Relaxed structures: amorphous In18Te52S30

A learned potential made each cell by melting and quenching, and DFT then relaxed it at 0 K.

A cell of the glass, with its volume free (18 In, 30 S and 52 Te atoms), relaxed in r2SCAN+rVV10:
100
Lattice="14.4813 0 0 0 14.4813 0 0 0 14.4813" pbc="T T T"
Te 13.57 0.013 0.101
Te 7.818 5.296 0.193
In 5.353 12.078 0.432
Te 1.837 0.446 0.609
Te 1.7 7.362 0.591
S 9.289 1.641 0.723
S 9.319 9.589 0.9
S 7.805 12.872 1.191
In 11.809 10.348 1.255
S 5.656 1.603 1.353
Te 0.042 11.653 1.755
In 10.142 13.922 1.902
Te 6.463 7.627 2.09
Te 10.659 6.52 2.426
Te 4.526 14.016 2.485
Te 12.644 0.73 2.617
In 7.733 2.063 2.65
Te 4.129 4.668 2.696
Te 5.473 10.182 2.717
Te 11.525 3.797 2.877
In 8.303 10.908 2.933
Te 12.736 8.212 3.082
Te 1.451 9.856 3.331
S 10.685 11.786 3.435
S 7.7 4.311 3.711
Te 0.366 5.291 3.793
Te 2.12 3.143 3.995
S 8.842 0.362 4.15
Te 8.415 8.039 4.248
Te 3.169 11.953 4.239
Te 4.381 6.626 4.607
S 1.495 13.599 4.83
Te 7.596 12.987 5.144
Te 1.744 7.099 5.443
Te 11.513 3.051 5.54
Te 14.107 1.736 5.722
Te 4.934 1.28 5.953
Te 8.15 3.693 6.008
In 10.386 12.393 5.964
Te 6.82 9.223 6.332
Te 13.022 7.503 6.382
S 12.999 12.235 6.433
Te 3.612 3.586 6.793
Te 9.55 5.898 7.01
Te 3.824 9.503 7.011
S 10.571 0.133 7.213
In 1.824 12.96 7.202
S 10.057 10.378 7.496
In 12.581 10.044 7.559
S 1.485 10.431 7.58
Te 4.399 13.92 7.892
Te 0.971 2.456 8.036
Te 7.684 7.425 8.34
Te 0.171 6.498 8.416
In 12.651 13.751 8.488
Te 8.521 0.966 8.653
Te 3.731 7.451 9.012
S 13.164 1.799 9.119
S 7.087 12.061 9.115
Te 5.15 4.266 9.267
S 0.583 13.396 9.307
Te 9.811 3.208 9.498
In 9.426 11.608 9.644
S 13.228 9.744 9.934
In 1.055 10.94 10.126
Te 5.928 1.73 10.337
Te 12.923 5.258 10.29
Te 11.189 7.431 10.449
S 5.403 8.262 10.491
S 11.305 13.076 10.502
S 3.583 11.865 10.568
Te 2.028 1.018 11.058
Te 2.831 4.992 11.104
S 9.14 6.254 11.055
In 6.311 12.524 11.399
Te 13.653 1.634 11.508
S 1.656 8.934 11.631
S 9.749 10.113 11.657
In 12.158 11.065 11.911
Te 10.712 2.161 12.023
In 4.028 9.777 12.025
S 6.966 2.816 12.243
S 8.436 13.717 12.242
S 0.092 12.139 12.371
Te 0.483 6.264 12.632
In 2.545 13.118 12.644
S 6.443 10.577 13.074
S 5.029 13.974 13.057
Te 5.371 5.063 13.227
Te 8.849 7.449 13.206
Te 2.587 2.551 13.351
Te 11.25 4.542 13.507
S 12.719 9.187 13.599
In 8.895 11.564 13.683
In 0.637 10.033 13.81
In 7.252 0.763 13.886
S 3.089 11.095 14.137
Te 4.362 7.61 14.218
Te 13.804 4.346 14.373
S 11.208 12.51 14.36

A cell of the glass, with its volume free (18 In, 30 S and 52 Te atoms), relaxed in r2SCAN+rVV10:
100
Lattice="14.5683 0 0 0 14.5683 0 0 0 14.5683" pbc="T T T"
Te 9.544 12.91 0.223
S 0.524 6.194 0.35
Te 11.83 7.684 0.427
Te 5.399 11.705 0.525
Te 0.958 0.765 0.785
S 12.583 0.363 0.892
Te 7.997 6.805 0.903
S 2.627 9.105 1.31
Te 3.695 1.284 1.422
In 4.612 7.471 1.65
Te 1.273 12.641 1.582
Te 11.827 12.718 1.693
Te 11.172 3.921 1.783
Te 8.154 0.168 1.909
Te 6.19 4.692 2.443
Te 0.318 3.19 2.545
In 1.136 7.204 2.521
S 6.52 8.81 2.481
Te 4.862 12.285 3.119
Te 11.68 7.863 3.209
Te 9.804 10.236 3.225
S 3.335 6.788 3.732
Te 9.377 3.217 3.799
S 14.43 5.32 4.029
Te 14.214 9.263 3.978
Te 9.869 0.489 4.089
Te 13.33 1.629 4.144
Te 3.548 4.315 4.146
Te 7.534 12.206 4.114
Te 5.884 0.705 4.442
S 7.234 5.612 4.418
In 6.737 8.181 4.965
Te 3.225 1.291 5.114
Te 2.122 12.631 5.23
Te 2.368 9.879 5.328
Te 10.878 11.615 5.366
S 6.925 2.442 5.807
Te 1.343 4.852 5.936
S 6.701 10.731 5.88
Te 10.84 4.42 6.225
Te 13.182 7.952 6.302
In 5.564 4.891 6.382
Te 0.171 1.444 6.545
S 5.045 7.423 6.727
Te 8.969 7.788 6.743
Te 14.341 13.259 6.712
In 8.986 10.565 7.168
Te 10.855 1.931 7.495
In 8.081 1.336 7.807
S 4.39 13.226 7.839
In 4.155 1.32 7.853
S 3.751 3.887 7.939
Te 2.136 9.087 7.985
S 8.239 13.312 8.048
Te 14.054 9.878 8.094
S 7.371 4.726 8.21
Te 11.694 5.987 8.552
S 11.774 13.762 8.568
In 6.792 7.225 8.704
Te 14.458 5.852 9.224
S 6.005 10.053 9.29
S 6.182 1.443 9.454
S 9.982 10.369 9.487
In 6.242 12.713 9.544
S 2.191 1.1 9.565
In 2.636 13.168 9.615
In 5.517 4.087 9.825
In 9.943 12.85 10.089
S 4.729 6.535 10.238
S 0.685 11.812 10.228
Te 10.671 3.726 10.363
In 13.418 13.454 10.375
S 8.283 7.349 10.84
Te 14.121 3.099 10.929
In 7.94 9.85 11.019
In 4.398 9.937 11.299
S 4.35 12.51 11.377
Te 3.582 2.089 11.522
S 2.218 8.862 11.51
S 7.899 12.428 11.598
Te 9.55 1.378 11.718
Te 13.798 6.807 11.708
Te 12.718 9.459 11.707
S 13.83 0.814 11.947
S 11.752 12.428 12.013
S 6.956 4.312 12.098
In 6.158 6.852 12.292
Te 1.588 3.77 12.612
Te 11.224 5.305 12.708
S 6.183 9.346 12.966
Te 6.833 0.603 13.058
In 11.613 0.133 13.156
Te 1.26 12.045 13.441
Te 5.547 3.106 13.691
In 2.122 7.791 13.758
Te 4.257 14.06 13.914
S 4.262 6.275 14.027
Te 14.006 9.984 14.047
Te 9.487 8.999 14.367
Te 9.153 4.301 14.465

A cell of the glass, with its volume free (18 In, 30 S and 52 Te atoms), relaxed in r2SCAN+rVV10:
100
Lattice="14.5424 0 0 0 14.5424 0 0 0 14.5424" pbc="T T T"
S 14.245 1.091 0.2
Te 11.321 9.167 0.402
Te 10.072 2.909 0.889
Te 14.203 4.687 1.058
Te 11.903 11.769 1.213
In 1.169 8.375 1.404
S 2.736 10.323 1.516
Te 7.128 9.623 1.556
Te 10.961 5.354 1.695
Te 3.474 1.844 1.808
Te 14.464 13.694 1.779
Te 5.771 12.071 2.027
Te 2.91 6.256 2.293
Te 8.548 6.669 2.389
Te 6.773 4.213 2.569
S 13.531 8.412 2.604
Te 8.081 13.391 2.837
Te 10.966 1.122 2.956
Te 1.672 0.71 3.475
Te 5.893 8.239 3.562
Te 0.881 4.852 3.722
In 12.686 10.694 3.746
Te 5.48 1.799 3.822
In 2.487 10.706 4.021
S 0.366 11.985 4.042
S 10.209 9.841 4.174
Te 12.894 2.495 4.294
In 14.188 7.245 4.813
Te 4.459 12.559 4.849
Te 8.193 4.475 4.931
S 11.823 6.175 4.93
S 2.02 8.483 5.101
S 11.992 13.018 5.064
S 7.963 13.091 5.208
Te 8.178 1.689 5.416
Te 7.199 9.407 5.818
In 10.03 11.766 5.806
In 10.886 8.213 5.96
S 13.13 9.5 6.127
Te 4.389 6.501 6.217
Te 11.751 3.896 6.398
S 0.728 0.29 6.508
In 14.054 12.606 6.528
S 8.479 7.599 6.727
Te 4.269 1.669 7.254
S 0.063 6.461 7.332
Te 3.237 13.627 7.325
Te 6.064 4.722 7.55
In 0.822 8.889 7.489
Te 4.884 8.94 7.573
S 1.444 11.32 7.657
Te 7.643 1.377 8.115
S 11.827 2.002 8.182
S 9.371 11.091 8.153
Te 10.179 0.197 8.305
In 14.106 0.787 8.715
In 2.003 5.757 8.749
S 0.783 3.153 8.869
Te 10.168 8.944 8.905
Te 5.358 12.28 8.93
S 13.038 12.979 8.887
S 2.785 8.23 9.061
Te 9.427 4.774 9.481
Te 12.025 5.704 9.737
In 3.036 2.22 9.85
Te 4.418 4.794 9.885
S 14.18 9.348 9.949
In 0.492 11.825 10.099
S 1.82 14.297 10.133
Te 8.209 12.879 10.772
Te 6.361 8.235 10.94
S 5.223 1.091 10.97
S 1.18 5.933 11.144
Te 11.918 9.628 11.135
In 14.495 3.655 11.236
In 3.998 13.197 11.238
S 13.244 1.37 11.273
Te 9.12 2.834 11.444
In 1.63 8.386 11.433
S 2.655 10.851 11.412
Te 10.796 12.965 11.976
S 2.029 2.62 12.324
Te 12.157 6.866 12.25
Te 8.459 7.315 12.407
In 0.748 0.247 12.533
S 14.133 12.436 12.473
Te 7.181 4.431 12.841
Te 4.37 8.476 12.922
Te 9.515 10.023 12.983
Te 5.175 2.127 13.127
S 12.977 4.392 13.166
Te 6.904 12.746 13.189
In 12.109 1.923 13.544
S 0.432 8.974 13.636
In 1.534 11.309 13.717
S 10.516 14.442 13.789
Te 3.125 13.696 13.9
Te 7.5 0.761 14.01
Te 2.41 4.634 14.522
Te 5.158 6.311 14.455

A cell of the glass, with its volume free (18 In, 30 S and 52 Te atoms), relaxed in r2SCAN+rVV10:
100
Lattice="14.6136 0 0 0 14.6136 0 0 0 14.6136" pbc="T T T"
Te 0.345 5.858 0.033
S 14.401 2.77 0.396
Te 6.984 6.003 0.364
S 6.957 10.043 1.318
Te 11.832 14.356 1.347
Te 1.443 1.128 1.386
Te 8.691 3.67 1.39
Te 12.491 5.814 1.489
In 8.834 11.8 1.553
Te 3.779 3.325 1.743
Te 13.859 9.856 1.712
S 4.405 14.012 1.964
Te 8.247 8.107 2.076
Te 5.743 1.325 2.513
Te 5.982 4.835 2.798
Te 9.988 1.276 2.946
Te 9.841 5.396 3.232
Te 2.218 7.185 3.303
Te 13.172 7.736 3.419
Te 4.102 10.48 3.368
Te 12.588 12.792 3.535
Te 7.977 13.919 3.536
Te 10.35 10.655 3.672
Te 0.296 4.242 3.949
Te 4.771 7.892 4.146
Te 1.787 12.259 4.614
Te 14.604 14.517 4.809
Te 2.424 2.658 4.871
Te 12.861 2.732 5.054
S 14.11 9.986 5.065
Te 5.856 11.771 5.079
Te 7.65 9.276 5.584
Te 3.768 14.001 5.569
In 9.727 12.629 5.749
In 1.079 7.965 5.753
Te 9.94 4.125 6.181
S 10.75 0.316 6.327
Te 5.415 3.659 6.285
Te 10.318 8.063 6.363
Te 6.654 1.185 6.558
S 2.789 5.717 6.783
Te 7.615 5.363 7.017
S 13.742 6.899 6.979
S 2.642 9.481 7.014
S 1.638 2.085 7.136
In 12.806 9.494 7.107
In 13.017 13.746 7.087
S 7.847 12.559 7.404
S 11.508 11.731 7.461
In 13.579 2.92 7.855
Te 6.696 9.656 8.122
S 0.554 12.482 8.085
In 3.548 7.52 8.252
In 2.805 13.704 8.254
In 2.311 4.065 8.584
In 10.232 0.93 8.726
Te 10.893 3.697 8.841
S 5.958 7.464 8.794
Te 9.675 7.616 8.987
S 13.094 0.702 9.068
S 3.995 11.618 9.142
Te 7.322 1.636 9.222
In 1.616 10.297 9.282
In 9.196 11.635 9.32
In 14.382 7.045 9.437
S 13.769 9.581 9.4
S 0.073 4.373 9.624
S 2.142 0.579 10.119
S 4.224 4.131 10.176
S 10.347 9.559 10.199
S 2.077 7.813 10.283
In 0.236 13.605 10.385
S 9.981 13.752 10.471
S 7.117 11.678 10.918
In 7.27 14.17 11.27
S 12.815 6.617 11.47
S 1.391 11.56 11.612
In 3.863 12.139 11.554
Te 4.959 7.644 11.781
Te 12.468 13.028 12.009
Te 9.391 5.415 12.156
S 4.763 14.402 12.231
Te 3.542 3.644 12.404
Te 6.954 3.958 12.361
Te 12.634 8.738 12.43
S 7.233 8.057 12.482
Te 14.056 2.389 12.673
Te 11.494 1.249 12.764
In 7.275 10.51 13.23
Te 7.839 1.512 13.358
S 4.707 10.967 13.642
Te 3.604 6.226 13.723
Te 10.938 3.95 13.816
Te 1.653 14.022 13.899
S 9.85 10.596 13.973
Te 0.443 8.578 14.146
S 7.875 13.178 14.234
Te 13.934 12.565 14.371
In 5.373 13.287 14.413
Te 10.576 8.373 14.596

A cell of the glass, with its volume free (18 In, 30 S and 52 Te atoms), relaxed in r2SCAN+rVV10:
100
Lattice="14.5933 0 0 0 14.5933 0 0 0 14.5933" pbc="T T T"
Te 8.327 4.816 0.141
S 0.839 6.308 0.335
In 0.777 11.113 0.644
S 13.606 12.951 0.658
Te 12.342 4.186 0.752
Te 11.153 8.316 0.773
In 9.292 14.144 0.802
Te 6.93 8.727 0.946
Te 3.103 3.243 1.031
In 2.758 7.791 0.982
Te 1.917 0.778 1.818
S 8.716 2.023 1.906
S 7.107 13.386 1.867
Te 6.253 5.787 2.189
Te 10.734 6.07 2.314
S 14.022 9.718 2.335
In 4.416 12.561 2.369
S 8.667 9.05 2.594
S 1.926 12.151 2.734
Te 14.239 4.066 2.902
S 5.5 10.43 2.948
In 12.78 11.924 2.895
S 10.355 12.82 3.037
In 7.908 11.371 3.12
In 6.733 0.993 3.211
Te 5.124 3.443 3.391
S 2.9 7.924 3.399
Te 13.901 0.933 3.613
Te 10.155 3.063 3.683
In 1.557 9.92 3.912
S 4.565 14.427 4.117
S 13.786 13.258 4.747
Te 12.511 4.787 4.989
Te 6.324 7.676 5.118
Te 12.069 9.669 5.178
In 9.702 13.64 5.38
S 7.779 0.687 5.512
Te 1.868 3.737 5.486
S 7.981 11.723 5.593
Te 8.337 3.806 5.719
Te 4.1 10.826 5.728
Te 4.396 5.755 5.847
In 5.954 13.263 5.833
Te 0.512 6.34 5.995
Te 8.585 6.523 6.239
Te 14.504 1.837 6.277
Te 0.022 9.451 6.318
S 2.709 7.281 6.815
Te 11.881 0.012 6.94
Te 11.176 11.183 7.323
Te 2.093 14.307 7.346
Te 2.604 11.634 7.941
Te 3.851 2.307 7.972
Te 11.525 5.427 8.258
Te 8.805 10.032 8.282
S 5.815 13.332 8.343
Te 10.793 2.143 8.367
S 12.202 7.721 8.502
S 5.252 7.801 8.808
Te 5.265 10.172 8.833
Te 5.235 4.675 8.892
Te 8.158 13.431 8.935
In 2.986 6.751 9.436
Te 8.064 1.615 9.452
Te 0.132 1.076 9.632
S 1.062 5.106 9.683
S 1.425 8.865 9.69
Te 9.232 5.21 9.855
In 14.185 7.164 9.851
Te 5.089 1.081 10.271
S 14.123 13.468 10.473
Te 9.693 9.475 10.865
Te 12.637 2.366 11.009
S 10.49 13.487 11.1
S 2.806 11.977 11.254
Te 5.223 3.569 11.552
Te 5.597 9.715 11.623
Te 12.52 10.291 11.796
In 9.764 1.173 12.024
S 13.298 6.196 12.019
In 2.42 9.549 12.007
S 3.159 6.98 12.085
In 8.807 11.876 12.121
Te 10.044 4.113 12.326
Te 1.161 13.324 12.264
In 1.126 5.482 12.366
Te 6.117 12.259 12.5
Te 1.909 2.842 12.887
S 14.586 9.746 13.138
In 11.874 12.735 13.328
S 7.65 0.367 13.427
Te 8.397 7.272 13.499
Te 13.93 1.983 13.652
S 11.218 0.578 14.124
In 13.5 7.598 14.092
Te 5.682 1.55 14.426
Te 4.657 6.064 14.369
S 9.811 11.753 14.449
S 3.038 10.059 14.496
Te 3.813 14.034 14.549

A cell of the glass, with its volume free (18 In, 30 S and 52 Te atoms), relaxed in r2SCAN+rVV10:
100
Lattice="14.6592 0 0 0 14.6592 0 0 0 14.6592" pbc="T T T"
S 5.494 8.01 0.156
Te 4.917 13.71 0.248
Te 4.39 11.018 0.306
In 11.621 3.47 0.403
S 9.345 9.605 0.642
In 8.909 1.253 0.674
Te 5.676 3.038 0.656
Te 14.313 9.445 0.795
S 11.416 1.058 1.171
Te 3.021 2.825 1.327
In 10.256 7.215 1.27
S 7.98 6.126 1.643
S 8.042 13.568 1.671
S 1.735 8.642 1.929
S 11.527 5.082 2.317
Te 14.238 14.463 2.383
Te 14.537 2.938 2.472
Te 2.982 10.607 2.735
S 4.603 6.021 2.842
Te 0.767 5.714 2.884
S 8.751 2.15 3.118
In 9.247 4.581 3.18
Te 10.036 12.957 3.153
Te 2.566 14.071 3.157
S 11.176 8.434 3.317
In 9.344 10.223 3.274
S 6.863 9.711 3.461
Te 6.265 2.242 3.654
In 6.67 7.226 3.706
Te 5.159 12.852 3.781
Te 3.182 2.263 4.109
Te 12.938 12.092 4.114
Te 3.071 5.46 4.558
Te 14.328 2.423 5.215
S 8.375 5.925 5.157
Te 13.602 6.113 5.373
Te 11.93 1.092 5.524
In 10.202 7.65 5.518
Te 0.276 8.601 5.564
Te 1.221 13.567 5.599
S 9.476 10.034 5.909
S 5.5 7.899 6.128
In 6.99 9.934 6.174
Te 8.634 13.714 6.16
Te 6.701 1.125 6.26
Te 10.284 3.144 6.269
Te 13.06 10.464 6.41
Te 5.183 12.201 6.463
Te 2.695 10.816 6.923
Te 3.097 0.403 7.097
Te 4.6 4.019 7.542
Te 11.9 6.996 7.638
In 6.194 6.309 7.853
S 1.976 6.396 7.864
Te 1.121 2.01 8.326
Te 11.979 13.528 8.262
In 11.47 4.274 8.521
S 8.279 5.172 8.584
Te 0.776 8.352 8.57
Te 14.61 12.767 8.623
Te 8.09 13.633 9.025
In 6.818 2.828 9.097
Te 4.206 9.708 9.052
Te 7.419 10.291 9.116
S 8.884 1.322 9.342
S 13.798 3.906 9.414
S 4.788 1.222 9.536
Te 10.148 9.774 9.535
In 3.364 5.575 9.802
Te 0.75 0.176 10.35
S 5.466 6.94 10.258
Te 11.033 12.144 10.548
Te 5.363 13.984 10.833
S 10.541 4.302 10.881
S 1.452 7.54 10.942
In 7.66 5.693 10.992
Te 3.329 11.418 11.003
In 12.761 3.221 11.535
Te 13.587 10.805 11.491
S 6.878 3.429 11.596
S 11.623 0.95 11.67
In 9.232 2.194 11.832
Te 2.61 3.777 11.8
S 8.833 7.438 12.242
Te 1.6 9.453 12.367
S 7.12 11.23 12.653
Te 3.326 14.489 12.787
S 8.033 0.33 13.161
Te 11.558 6.961 13.347
Te 11.672 9.958 13.473
Te 2.772 5.781 13.643
In 7.526 9.014 13.663
S 13.71 3.712 13.758
In 12.316 14.546 13.784
Te 5.542 5.763 13.916
In 8.586 12.647 13.996
S 9.316 3.532 14.111
S 11.068 12.419 14.281
Te 0.291 13.886 14.433
Te 14.104 6.768 14.565
